Relaxed surfaces of Dy2ThSi4 (Immm)

Miller indices refer to the conventional cell with roughly a = 3.9 Å, b = 4.3 Å, c = 17.4 Å. A slab's termination, or an adsorbate's site, needn't be the most stable one. Unless it was free, the lattice is the bulk crystal's, which may come from another functional.

A (001) slab (2 Dy, 4 Si and 1 Th atoms), relaxed in RPBE:
7
Lattice="3.9685 0 0 0 4.3045 0 0 0 22.051" pbc="T T F"
Dy 0 0 7.93
Si 1.984 2.152 8.321
Si 0 2.152 9.845
Th 1.984 0 11.026
Si 0 2.152 12.206
Si 1.984 2.152 13.73
Dy 0 0 14.121

A (001) slab with CO added as an adsorbate (1 C, 4 Dy, 1 O, 8 Si and 2 Th atoms), relaxed in RPBE with the first 8 atoms held:
16
Lattice="3.9685 4.3045 0 -3.9685 4.3045 0 0 0 22.051" pbc="T T F"
Dy 0 0 6.68
Dy 0 4.304 6.68
Si -1.984 2.152 7.071
Si 1.984 2.152 7.071
Si 0 2.152 8.595
Si 0 6.457 8.595
Th -1.984 4.304 9.776
Th 1.984 4.304 9.776
Si 0 2.155 10.95
Si 0 6.444 10.96
Si -1.936 6.459 12.423
Si 1.934 6.46 12.423
Dy -0.001 0.107 12.997
Dy 0 4.218 13.03
C 0.006 1.975 14.494
O 0.006 2.996 15.154
